Relaxed structures: amorphous SiO2/HfO2 with an oxide layer of 75% Ti and 25% U

Each slab has the added oxide between SiO2 below and HfO2 above. Learned potentials melted, quenched and relaxed it. DFT then relaxed only its middle, for up to 12 steps.

A slab (Hf24O114Si24Ti6U2), relaxed in r2SCAN:
170
Lattice="10.5 0 0 0 10.5 0 0 0 30" pbc="T T F"
O 3.106 8.949 5.471
O 0.48 10.253 5.5
O 5.95 8.423 5.622
O 4.925 0.256 5.952
Si 4.584 9.181 6.149
O 8.492 9.428 6.059
O 8.967 1.576 6.2
Si 1.683 9.349 6.194
O 7.892 6.78 6.297
Si 9.61 0.079 6.378
Si 7.364 8.308 6.466
O 0.907 7.991 6.587
O 6.48 2.259 6.715
O 8.209 4.13 6.89
O 10.202 5.732 7.01
Si 8.014 2.541 7.122
Si 5.309 1.259 7.155
Si 8.597 5.654 7.241
O 3.987 2.076 7.524
O 2.145 10.183 7.506
Si 0.682 6.831 7.666
O 4.511 8.769 7.743
O 10.131 0.107 7.936
O 2.105 6.207 8.037
O 7.072 8.589 8.05
O 5.833 0.377 8.418
Si 1.116 0.447 8.499
O 1.533 2.036 8.484
O 8.243 2.182 8.694
Si 3.064 2.583 8.722
Si 5.747 9.278 8.688
O 3.358 4.165 8.79
O 8.265 6.064 8.791
O 0.012 7.313 9.07
Si 2.675 5.5 9.357
Si 9.276 6.636 9.897
O 3.943 6.303 9.988
O 1.384 0.088 10.059
O 5.484 8.574 10.122
O 3.525 2.202 10.2
Si 7.583 2.523 10.207
O 2.845 8.559 10.191
O 6.149 1.788 10.496
O 1.708 4.918 10.499
O 7.427 4.088 10.645
Si 4.166 7.75 10.661
O 9.826 5.416 10.862
O 8.315 7.256 11.042
Si 2.549 9.927 10.975
Si 4.677 1.617 11.138
O 8.638 1.873 11.24
O 4.023 0.115 11.258
Si 0.617 4.813 11.654
O 0.061 3.399 12.209
U 7.679 5.585 12.24
O 4.101 7.665 12.27
Si 9.513 2.18 12.546
O 1.956 9.643 12.453
O 4.705 2.376 12.573
O 10.324 0.819 12.804
O 1.183 5.7 12.882
O 6.467 6.998 12.923
O 6.813 4.453 13.39
Ti 1.326 0.363 13.589
O 2.349 1.848 13.588
O 9.27 5.852 13.694
Si 3.931 1.96 13.937
O 8.661 2.48 13.882
O 4.273 5.409 14.249
Si 0.298 5.992 14.226
U 4.802 7.232 14.23
O 4.448 0.458 14.288
O 5.983 8.866 14.812
O 0.704 7.434 14.871
O 8.951 8.725 14.912
O 6.995 0.688 14.993
O 4.082 2.994 15.175
O 0.874 10.072 15.179
Si 8.066 1.881 15.299
Si 5.629 10.407 15.264
O 0.736 4.895 15.369
Si 10.447 8.719 15.537
O 6.289 6.338 15.581
Hf 5.536 4.404 15.835
O 3.654 7.515 15.917
Ti 7.725 7.731 15.891
O 7.061 3.015 15.954
O 9.257 1.313 16.222
Ti 2.172 3.781 16.235
O 1.591 2.152 16.374
O 8.97 6.565 16.474
O 4.946 10.365 16.71
O 3.744 4.814 17.012
O -0.001 9.036 17.124
Ti 10.065 5.246 17.186
O 7.432 8.817 17.235
Hf 0.405 0.541 17.27
O 9.098 3.853 17.269
O 1.274 4.369 17.712
Ti 3.625 6.978 17.722
O 6.08 4.515 17.76
Hf 7.498 3.216 18.346
Hf 4.081 10.292 18.438
O 6.966 1.332 18.498
O 3.03 8.486 18.506
O 2.021 0.542 18.584
O 5.18 6.778 18.655
O 9.589 0.518 18.821
Hf 7.779 9.946 18.838
O 10.094 5.802 18.943
O 4.273 1.685 18.953
O 2.627 6.073 19.089
Hf 4.607 4.642 19.293
O 5.802 9.795 19.456
Ti 1.272 4.599 19.622
O 8.592 3.202 19.942
O 0.673 2.926 20.017
O 5.965 3.367 20.017
O 2.947 3.691 19.979
O 7.975 8.328 20.009
Hf 2.444 1.687 20.331
Hf 5.874 1.418 20.413
Hf 9.456 7.003 20.511
O 0.584 8.251 20.474
Hf 9.598 1.654 20.556
Hf 2.382 7.52 20.578
Hf 5.908 7.458 20.583
O 7.779 0.569 20.913
O 4.626 5.752 20.942
O 4.177 8.337 20.923
O 0.891 5.732 21.042
O 7.695 6.048 21.014
O 0.836 0.639 21.058
O 4.1 0.632 21.063
O 2.513 1.759 22.634
O 6.014 1.759 22.637
O 9.515 1.76 22.637
O 2.516 7.011 22.643
O 6.015 7.007 22.64
O 9.518 7.011 22.64
O 2.518 4.484 22.832
O 6.017 4.48 22.834
O 9.518 4.484 22.837
O 2.518 9.732 22.835
O 6.018 9.73 22.832
O 9.516 9.732 22.834
Hf 0.766 0.347 23.118
Hf 4.269 0.345 23.117
Hf 7.768 0.347 23.121
Hf 0.767 5.599 23.125
Hf 4.268 5.598 23.123
Hf 7.768 5.596 23.122
Hf 2.517 3.009 24.22
Hf 6.016 3.008 24.223
Hf 9.517 3.009 24.223
Hf 2.516 8.261 24.228
Hf 6.017 8.26 24.224
Hf 9.516 8.26 24.225
O 0.766 1.714 24.59
O 4.266 1.713 24.588
O 7.768 1.713 24.595
O 0.77 4.154 24.647
O 4.267 4.155 24.648
O 7.766 4.154 24.649
O 0.766 6.965 24.599
O 4.268 6.964 24.596
O 7.767 6.964 24.593
O 0.766 9.408 24.647
O 4.268 9.406 24.648
O 7.765 9.405 24.648

A slab (Hf24O114Si24Ti6U2), relaxed in r2SCAN:
170
Lattice="10.5 0 0 0 10.5 0 0 0 29" pbc="T T F"
O 5.563 3.87 5.07
O 8.309 4.967 5.084
O 2.836 3.386 5.304
O 0.028 6.51 5.344
O 0.514 9.245 5.46
O 0.252 3.848 5.568
O 1.137 1.319 5.762
Si 7.028 4.199 5.772
Si 9.777 5.136 5.806
Si 4.324 3.213 5.946
O 6.629 0.207 5.965
O 9.182 0.542 5.984
O 7.637 2.713 5.98
Si 1.472 2.885 6.041
O 4.456 1.588 6.075
O 4.326 9.26 6.124
Si 0.607 7.782 6.174
Si 0.201 0.11 6.295
Si 5.103 0.162 6.516
Si 7.81 1.194 6.48
O 2.194 7.564 6.492
O 6.644 5.121 7.067
Si 3.623 8.075 7.063
O 4.559 6.758 7.276
O 4.365 4.037 7.369
O 9.522 5.233 7.393
O 10.154 7.907 7.497
O 1.792 2.909 7.632
Si 5.218 5.362 7.835
O 0.399 10.289 7.916
O 5.194 0.178 8.124
O 7.838 1.337 8.082
O 3.38 8.829 8.488
Si 10.381 8.952 8.729
Si 9.271 5.063 8.987
Si 2.016 3.188 9.149
O 8.728 3.553 9.143
O 2.184 4.818 9.23
Si 4.593 9.672 9.206
Si 7.96 2.168 9.427
O 5.507 5.494 9.439
O 8.048 6.004 9.431
O 8.948 8.984 9.545
O 5.891 8.815 9.648
O 3.324 2.623 9.887
O 1 8.704 9.854
O 0.772 2.512 9.992
O 6.513 2.364 10.136
O 10.454 5.399 10.093
O 3.977 0.005 10.407
Si 6.799 5.751 10.438
O 8.933 1.382 10.453
Si 1.524 5.337 10.615
Ti 7.418 8.698 10.605
Si 10.209 2.084 11.137
O 2.046 6.757 11.168
O 6.897 7.095 11.338
Si 1.413 8.253 11.334
Si 3.217 2.938 11.486
O 6.943 4.507 11.479
Si 6.242 3.04 11.604
O 2.126 4.181 11.683
Si 3.474 0.044 11.925
O 4.691 3.361 11.962
O 9.791 3.393 12.019
O 7.221 9.81 12.018
O 2.429 9.295 12.067
O 0.172 0.955 12.244
O 2.795 1.52 12.185
O 0.13 8.129 12.308
O 6.782 2.014 12.743
O 4.724 10.432 12.915
O 0.059 5.886 13.306
Ti 6.511 0.296 13.374
Ti 10.113 4.18 13.622
Si 0.053 7.501 13.819
O 1.104 2.888 13.956
U 0.252 1.149 14.29
O 8.243 0.043 14.418
O 8.325 4.951 14.365
O 0.133 9.241 14.487
O 8.994 7.565 14.562
O 9.287 2.675 14.724
O 4.852 1.975 14.896
O 1.31 7.242 14.932
O 6.461 6.929 15.014
Si 7.969 6.368 15.098
O 5.763 9.998 15.137
O 2.236 0.228 15.154
O 3.562 4.921 15.48
Ti 8.982 9.439 15.62
O 0.234 4.628 15.753
Hf 4.083 0.45 15.919
Hf 4.848 3.539 16.023
O 10.216 0.592 16.052
O 3.688 8.685 16.137
Hf 1.47 8.99 16.133
Hf 8.857 4.003 16.245
Hf 1.889 5.63 16.168
Hf 5.775 8.327 16.237
O 6.874 3.34 16.525
O 8.316 5.941 16.626
O 7.623 8.903 16.82
O 3.704 2.269 17.111
O 10.159 8.76 17.066
O 2.034 7.252 17.493
O 4.959 10.085 17.766
O 2.15 9.958 17.852
O 2.031 4.692 17.976
O 5.232 7.269 18.029
O 5.146 4.369 18.053
O 8.711 3.932 18.295
Hf 3.54 8.433 18.338
O 8.87 0.268 18.4
Ti 6.848 3.511 18.435
Ti 2.893 3.002 18.694
O 1.332 2.162 18.803
U 8.782 9.057 18.896
O 6.481 1.963 19.123
O 10.426 6.917 19.279
O 7.942 7.345 19.263
Hf 5.003 5.765 19.528
Hf 1.765 0.397 19.596
Hf 5.345 0.419 19.592
Hf 8.975 5.56 19.596
Hf 1.608 5.905 19.562
O 3.623 1.658 19.715
O 3.37 6.976 19.784
O 6.906 4.789 19.937
O 3.469 4.421 20.048
O 0.172 9.698 20.036
O 3.538 9.65 20.034
O 6.891 9.687 20.021
O 0.125 4.54 20.132
O 1.762 0.427 21.697
O 5.267 0.425 21.696
O 8.766 0.429 21.697
O 1.771 5.678 21.71
O 5.27 5.677 21.71
O 8.773 5.682 21.716
O 5.269 3.15 21.898
O 1.766 3.151 21.901
O 8.769 3.154 21.905
O 1.771 8.398 21.894
O 5.269 8.396 21.894
O 8.77 8.4 21.902
Hf 0.019 4.268 22.198
Hf 3.519 4.266 22.19
Hf 7.019 4.268 22.195
Hf 0.021 9.516 22.178
Hf 3.52 9.514 22.176
Hf 7.018 9.513 22.18
Hf 1.766 1.676 23.285
Hf 5.267 1.676 23.283
Hf 8.766 1.676 23.286
Hf 1.772 6.931 23.292
Hf 5.27 6.929 23.293
Hf 8.772 6.933 23.298
O 3.517 0.383 23.648
O 0.014 0.381 23.653
O 7.016 0.381 23.653
O 0.017 2.822 23.719
O 3.517 2.823 23.714
O 7.016 2.823 23.718
O 0.027 5.635 23.673
O 3.522 5.634 23.665
O 7.02 5.634 23.67
O 0.024 8.079 23.712
O 3.521 8.079 23.713
O 7.018 8.077 23.714

A slab (Hf24O114Si24Ti6U2), relaxed in r2SCAN:
170
Lattice="10.5 0 0 0 10.5 0 0 0 29" pbc="T T F"
O 8.124 0.929 5.059
O 7.974 6.078 5.203
O 0.269 1.223 5.331
O 9.106 3.44 5.26
O 7.489 8.835 5.276
O 5.513 0.102 5.372
Si 9.298 1.867 5.697
Si 7.098 10.354 5.721
O 2.879 0.58 5.872
O 4.642 2.486 5.964
Si 8.251 4.642 5.982
O 5.643 7.14 5.997
Si 7.268 7.373 5.957
O 1.047 9.253 6.136
O 6.774 4.021 6.182
O 4.247 4.987 6.219
Si 1.318 0.357 6.252
Si 4.408 0.924 6.256
O 2.831 7.26 6.315
Si 4.265 6.544 6.639
Si 5.257 3.793 6.651
Si 1.547 7.996 7.042
O 7.22 0.104 7.333
O 9.171 1.807 7.317
O 0.276 7.023 7.325
O 9.016 5.047 7.371
O 8.074 7.434 7.39
O 4.71 0.629 7.846
O 1.049 0.831 7.789
Si 9.333 6.546 7.945
O 5.75 8.758 8.149
O 5.366 3.629 8.263
O 4.401 6.579 8.261
O 2.059 8.61 8.45
Si 6.03 10.327 8.387
Si 10.263 1.562 8.47
O 2.837 3.448 8.823
O 0.281 2.917 9.158
Si 5.348 7.588 9.261
O 9.373 0.755 9.528
Si 4.32 3.434 9.451
O 9.461 6.196 9.508
O 2.191 0.209 9.85
O 6.367 0.171 9.934
Si 1.608 3.44 9.899
O 0.018 8.966 9.915
Si 1.643 9.181 9.881
O 6.653 7.015 10.1
O 4.406 1.976 10.167
O 1.151 4.9 10.482
O 4.54 8.367 10.47
O 4.278 4.604 10.571
Si 9.681 10.149 10.62
Si 10.127 5.354 10.729
Si 3.098 1.202 10.759
O 2.084 2.453 11.119
O 2.193 8.513 11.266
O 8.275 9.672 11.308
Si 7.015 0.303 11.42
O 9.242 4.147 11.353
O 7.513 1.835 11.696
Si 3.693 8.997 11.712
O 3.694 0.14 11.8
O 0.108 0.243 11.778
O 6.681 4.726 11.797
O 9.851 6.594 11.8
U 7.887 6.863 12.056
Ti 4.87 4.521 12.286
Ti 7.842 3.504 12.443
O 6.23 10.243 12.703
O 4.999 2.857 12.909
O 6.4 7.328 12.874
O 4.205 8.678 13.213
O 8.294 5.46 13.548
Ti 10.178 10.272 13.471
O 4.226 5.523 13.585
O 9.562 8.491 13.791
Si 5.255 9.726 13.943
O 8.799 0.801 14.001
O 1.097 0.324 14.28
O 7.363 3.218 14.302
O 4.486 0.585 14.459
Ti 5.307 2.214 14.618
O 6.128 9.064 15.139
Si 9.561 8.057 15.363
Hf 7.95 4.972 15.553
Hf 4.086 5.521 15.594
O 8.235 7.168 15.643
O 4.578 3.438 15.682
O 2.119 5.258 15.708
O 6.487 1.212 15.806
O 0.351 7.182 15.778
U 8.333 1.446 15.95
O 6.158 5.775 15.914
O 9.949 4.703 15.979
O 4.282 7.448 16.099
Hf 1.466 0.567 16.23
O 10.155 1.774 16.17
Si 0.703 5.681 16.286
O 2.276 9.328 16.279
O 9.576 9.431 16.263
Hf 6.396 7.689 16.598
O 2.687 1.976 16.653
O 8.039 3.328 16.835
Hf 3.498 8.615 17.573
Ti 3.757 3.087 17.691
O 4.038 4.978 17.812
O 0.655 5.587 17.922
O 8.104 5.689 17.862
O 8.21 0.608 18.022
O 0.745 0.07 18.125
O 4.471 10.184 18.075
O 7.738 8.316 18.217
O 5.229 2.346 18.276
Hf 9.405 4.093 18.3
O 5.264 7.522 18.369
Hf 9.462 9.51 18.37
O 0.296 2.849 18.809
O 2.616 7.57 19.027
O 2.919 2.407 19.27
O 8.097 3.009 19.466
Hf 4.399 6.118 19.479
Hf 8.012 6.703 19.518
O 9.966 7.898 19.482
Hf 4.464 0.955 19.551
Hf 1.17 1.339 19.656
Hf 1.029 6.523 19.669
Ti 7.942 1.32 19.787
O 9.62 0.28 20.115
O 9.633 5.366 20.051
O 6.269 5.649 20.103
O 2.712 0.041 20.188
O 6.336 0.396 20.158
O 2.627 5.326 20.203
O 0.969 1.353 21.778
O 4.469 1.36 21.774
O 7.969 1.36 21.776
O 0.973 6.603 21.782
O 4.47 6.612 21.779
O 7.969 6.613 21.782
O 0.971 4.077 21.972
O 4.47 4.085 21.975
O 7.973 4.087 21.97
O 0.97 9.327 21.963
O 4.471 9.334 21.977
O 7.969 9.334 21.975
Hf 2.72 5.199 22.264
Hf 6.221 5.203 22.26
Hf 9.723 5.201 22.263
Hf 2.719 10.447 22.256
Hf 9.721 10.45 22.257
Hf 6.219 10.451 22.262
Hf 0.969 2.61 23.363
Hf 4.469 2.612 23.36
Hf 7.97 2.616 23.359
Hf 0.97 7.865 23.361
Hf 4.469 7.863 23.366
Hf 7.969 7.866 23.366
O 2.718 1.318 23.728
O 6.217 1.323 23.731
O 9.719 1.32 23.73
O 2.723 6.57 23.736
O 6.218 6.572 23.734
O 9.72 6.572 23.735
O 2.718 3.759 23.792
O 6.222 3.763 23.785
O 9.72 3.762 23.789
O 2.715 9.012 23.787
O 6.22 9.014 23.794
O 9.723 9.014 23.786

A slab (Hf24O114Si24Ti6U2), relaxed in r2SCAN:
170
Lattice="10.5 0 0 0 10.5 0 0 0 29" pbc="T T F"
O 7.371 4.934 5.13
O 4.651 5.591 5.102
O 2.756 3.813 5.338
O 6.246 7.569 5.316
O 1.428 1.684 5.377
O 9.384 2.866 5.371
O 9.777 0.232 5.641
Si 6.162 5.963 5.619
O 4.251 1.66 5.804
Si 10.389 1.69 5.945
Si 3.29 5.213 5.92
O 2.093 6.323 5.933
O 6.211 10.37 5.942
Si 2.782 2.344 6.026
O 6.855 2.518 5.981
Si 8.045 3.649 5.958
O 8.3 8.687 6.09
O 0.492 8.458 6.28
Si 6.706 8.83 6.262
Si 5.757 1.38 6.417
Si 9.676 9.382 6.525
Si 1.117 7.121 6.971
O 6.214 5.723 7.224
O 8.59 4.231 7.398
O 3.717 4.89 7.45
O 10.267 6.33 7.457
O 10.495 1.789 7.577
O 2.528 2.356 7.644
O 6.161 8.542 7.759
O 5.701 1.542 8.03
O 9.468 9.701 8.096
Si 9.78 4.975 8.223
O 2.06 7.514 8.242
O 0.676 4.146 8.262
Si 5.046 5.304 8.256
Si 1.121 2.605 8.418
O 5.318 3.992 9.123
Si 6.233 7.966 9.249
Si 5.884 2.498 9.307
O 5.306 6.587 9.299
O 7.468 2.657 9.59
O 7.872 8.008 9.574
Si 9.203 9.005 9.558
O 9.17 4.815 9.753
Si 1.653 7.733 9.816
O 1.315 2.05 9.887
O 0.134 8.308 9.912
O 5.455 9.006 10.224
O 5.085 1.81 10.52
Si 8.46 3.534 10.53
O 2.792 8.634 10.545
O 1.592 6.301 10.572
O 8.965 10.111 10.737
O 9.529 2.418 11.061
Si 4.213 8.983 11.27
Si 1.263 2.377 11.473
O 7.586 4.072 11.806
Si 4.245 1.547 11.867
O 2.808 2.272 11.948
O 0.829 3.893 11.866
Ti 9.291 0.808 12.043
O 4.039 10.432 12.001
Ti 1.005 5.638 12.138
O 0.675 1.126 12.356
O 4.625 7.843 12.373
O 9.921 6.532 12.589
O 7.568 1.37 12.661
O 7.16 6.828 12.769
O 5.016 2.308 13.091
O 2.517 5.697 13.174
Si 5.958 7.816 13.303
O 6.495 9.334 13.372
Si 8.602 6.62 13.519
U 6.949 3.13 13.594
O 9.468 0.064 13.799
O 9.043 2.92 14.163
O 1.768 9.313 14.173
O 8.588 5.282 14.469
Hf 7.52 10.492 14.52
U 1.236 0.514 14.606
O 0.722 4.74 14.599
O 8.624 7.846 14.61
Si 2.309 5.232 14.711
O 5.811 4.09 14.783
O 5.567 7.271 14.797
Si 9.717 4.16 14.973
O 3.231 1.267 15.129
O 6.425 1.642 15.123
O 0.727 2.058 15.132
O 3.201 4.087 15.418
Ti 4.468 2.604 15.467
O 2.778 6.617 15.542
O 0.332 6.994 15.832
Ti 1.659 8.222 15.979
O 3.474 8.907 16.227
O 0.146 9.48 16.178
O 7.408 9.591 16.191
Ti 4.566 7.358 16.264
Ti 9.293 7.763 16.312
O 9.63 3.889 16.538
O 4.631 2.879 17.258
O 4.741 5.96 17.535
O 9.151 6.287 17.616
O 5.411 8.336 17.692
O 1.805 0.498 17.927
O 1.727 3.331 17.899
O 1.673 8.472 17.858
O 5.255 0.39 17.977
O 8.803 0.625 18.041
O 1.781 5.799 17.966
O 8.859 8.645 17.971
Hf 3.417 4.449 18.118
Hf 0.082 4.639 18.1
Hf 3.547 9.766 18.207
Hf 7.038 9.805 18.162
Hf 0.023 9.879 18.357
O 6.94 2.996 19.121
Hf 5.288 1.929 19.342
Hf 1.771 1.938 19.393
O 10.238 3.128 19.373
Hf 5.364 6.997 19.376
Hf 8.579 1.983 19.481
Hf 8.725 7.149 19.451
Hf 1.764 7.151 19.479
O 3.569 8.283 19.541
O 3.596 3.09 19.62
O 6.995 8.358 19.593
O 0.057 8.367 19.738
O 0.113 0.644 19.926
O 3.463 0.562 19.859
O 6.97 0.562 19.909
O 3.567 5.742 19.854
O 10.475 5.811 19.876
O 7.024 5.882 19.853
O 1.766 1.716 21.548
O 5.261 1.715 21.542
O 8.77 1.718 21.54
O 1.767 6.965 21.544
O 5.264 6.966 21.544
O 8.767 6.969 21.542
O 1.765 4.443 21.738
O 5.262 4.444 21.733
O 8.763 4.446 21.735
O 1.767 9.691 21.736
O 5.263 9.694 21.74
O 8.766 9.698 21.736
Hf 0.018 0.314 22.029
Hf 3.514 0.312 22.033
Hf 7.014 0.311 22.027
Hf 0.014 5.563 22.028
Hf 3.513 5.563 22.029
Hf 7.013 5.563 22.028
Hf 1.764 2.978 23.13
Hf 5.262 2.977 23.123
Hf 8.764 2.977 23.123
Hf 1.764 8.227 23.127
Hf 5.264 8.227 23.128
Hf 8.765 8.23 23.124
O 0.014 1.688 23.5
O 3.515 1.689 23.502
O 7.015 1.688 23.493
O 7.011 4.127 23.549
O 0.015 6.94 23.496
O 3.514 6.938 23.5
O 7.016 6.938 23.496
O 0.012 4.129 23.553
O 3.514 4.13 23.555
O 0.015 9.381 23.554
O 3.513 9.379 23.56
O 7.015 9.379 23.553

A slab (Hf24O114Si24Ti6U2), relaxed in r2SCAN:
170
Lattice="10.5 0 0 0 10.5 0 0 0 30" pbc="T T F"
O 0.847 8.879 5.415
O 0.932 1.259 5.631
O 0.265 6.257 5.742
O 2.784 7.264 5.758
Si 1.23 7.497 6.186
O 1.045 3.868 6.336
Si 0.783 10.255 6.267
O 8.918 4.305 6.404
O 5.348 8.243 6.368
O 4.71 5.647 6.495
Si 10.377 4.962 6.649
Si 4.135 7.156 6.615
Si 1.398 2.364 6.76
O 9.794 10.191 6.863
O 8.168 1.87 6.986
O 2.973 2.084 7.062
O 4.761 0.127 7.152
O 6.418 3.913 7.183
O 2.071 10.156 7.285
Si 7.937 3.423 7.359
Si 5.804 9.42 7.436
O 7.31 9.97 7.368
Si 8.584 0.428 7.61
Si 3.33 0.616 7.691
Si 5.347 4.935 7.811
O 1.03 7.616 7.815
O 0.608 2.029 8.141
O 10.328 5.417 8.211
O 3.703 7.353 8.173
O 4.253 4.157 8.72
O 5.888 6.121 8.833
O 8.192 3.64 8.933
O 5.713 8.797 8.94
Si 0.256 6.779 8.98
O 9.165 0.664 9.132
Si 4.938 7.411 9.23
O 3.46 0.611 9.299
Si 10.422 1.607 9.521
O 9.513 7.431 9.792
O 1.434 6.667 10.129
O 0.938 0.679 10.324
Si 3.876 3.766 10.317
O 10.191 2.967 10.372
Si 8.779 3.76 10.409
Si 2.494 1.019 10.509
O 2.741 2.619 10.524
O 4.134 7.401 10.627
O 8.72 5.268 10.924
O 3.209 5.039 11.002
Si 2.77 6.573 11.044
Si 8.682 6.873 11.102
O 7.239 7.642 11.088
O 5.098 3.316 11.331
O 7.606 0.211 11.413
O 7.867 2.876 11.372
O 2.832 0.04 11.726
Ti 6.838 9.202 12.016
Si 7.817 1.571 12.281
O 5.181 9.729 12.448
O 2.522 7.012 12.587
O 9.238 7.151 12.608
Si 3.907 0.101 12.904
Si 5.227 2.783 12.879
O 9.128 1.364 13.198
O 4.068 1.689 13.165
O 6.542 1.894 13.199
O 7.665 9.035 13.61
O 0.525 8.491 13.776
O 5.213 4.007 13.944
O 0.015 4.576 13.97
Ti 9.128 8.146 14.162
O 3.277 9.841 14.193
U 2.171 7.833 14.47
O 1.014 0.921 14.602
Ti 9.705 1.074 14.859
O 3.687 7.036 15.445
O 9.567 9.684 15.438
Si 5.559 4.272 15.514
Ti 0.029 4.552 15.582
Ti 2.301 0.307 15.665
O 6.311 5.723 15.693
O 1.242 6.248 15.736
O 8.527 7.252 15.691
O 9.885 2.68 15.838
O 3.707 1.534 15.855
O 7.959 0.989 15.955
O 1.895 9.034 16.139
O 6.486 3.207 16.234
O 4.08 4.292 16.271
O 8.727 4.817 16.456
Si 7.696 6.083 16.485
Hf 2.919 5.825 16.884
O 6.594 8.723 16.989
Hf 8.378 9.851 17.02
Ti 3.015 2.636 17.073
Hf 8.207 2.69 17.083
O 1.612 4.11 17.079
O 1.691 1.244 17.218
O 9.308 0.932 18.04
O 7.296 6.45 18.058
O 4.377 6.438 18.395
O 3.921 2.647 18.585
O 1.874 6.272 18.594
O 9.513 9.03 18.591
O 4.392 9.382 18.614
O 9.323 3.44 18.671
U 5.847 8.029 18.675
O 6.909 2.271 18.902
O 9.877 6.222 18.907
O 1.653 9.572 18.918
Hf 0.659 0.839 18.985
O 6.947 10.119 19.027
Hf 0.587 4.526 19.07
Hf 0.663 7.847 19.247
O 1.288 2.669 19.37
Si 6.396 0.999 19.775
Hf 3.473 6.102 20.31
O 7.409 7.923 20.303
Hf 3.239 9.601 20.304
Hf 3.12 2.811 20.4
Hf 8.372 2.993 20.402
Hf 8.485 6.187 20.357
Hf 8.615 9.698 20.386
O 2.077 4.633 20.49
O 7.34 4.611 20.524
O 2.384 0.866 20.55
O 4.986 0.879 20.577
O 2.21 7.82 20.626
O 10.079 0.668 20.724
O 4.808 7.856 20.659
O 4.547 4.433 20.806
O 9.933 4.451 20.845
O 7.554 1.014 20.935
O 9.959 7.985 20.86
O 3.639 2.681 22.442
O 8.886 2.679 22.438
O 3.634 6.172 22.444
O 8.883 6.172 22.446
O 3.637 9.671 22.445
O 8.885 9.669 22.444
O 0.911 2.675 22.639
O 6.162 2.674 22.634
O 0.909 6.174 22.647
O 6.16 6.173 22.641
O 0.911 9.672 22.642
O 6.161 9.672 22.639
Hf 5.049 0.924 22.928
Hf 10.299 0.924 22.925
Hf 5.045 4.423 22.927
Hf 10.296 4.423 22.931
Hf 5.046 7.921 22.928
Hf 10.296 7.923 22.934
Hf 2.383 2.674 24.026
Hf 7.633 2.674 24.023
Hf 2.382 6.172 24.031
Hf 7.631 6.172 24.029
Hf 2.382 9.672 24.029
Hf 7.631 9.672 24.027
O 3.676 0.925 24.398
O 8.925 0.926 24.393
O 3.674 4.423 24.4
O 8.925 4.422 24.403
O 3.673 7.922 24.399
O 8.923 7.923 24.404
O 1.236 0.924 24.452
O 6.486 0.925 24.452
O 1.234 4.422 24.458
O 6.484 4.422 24.452
O 1.233 7.925 24.462
O 6.483 7.924 24.455
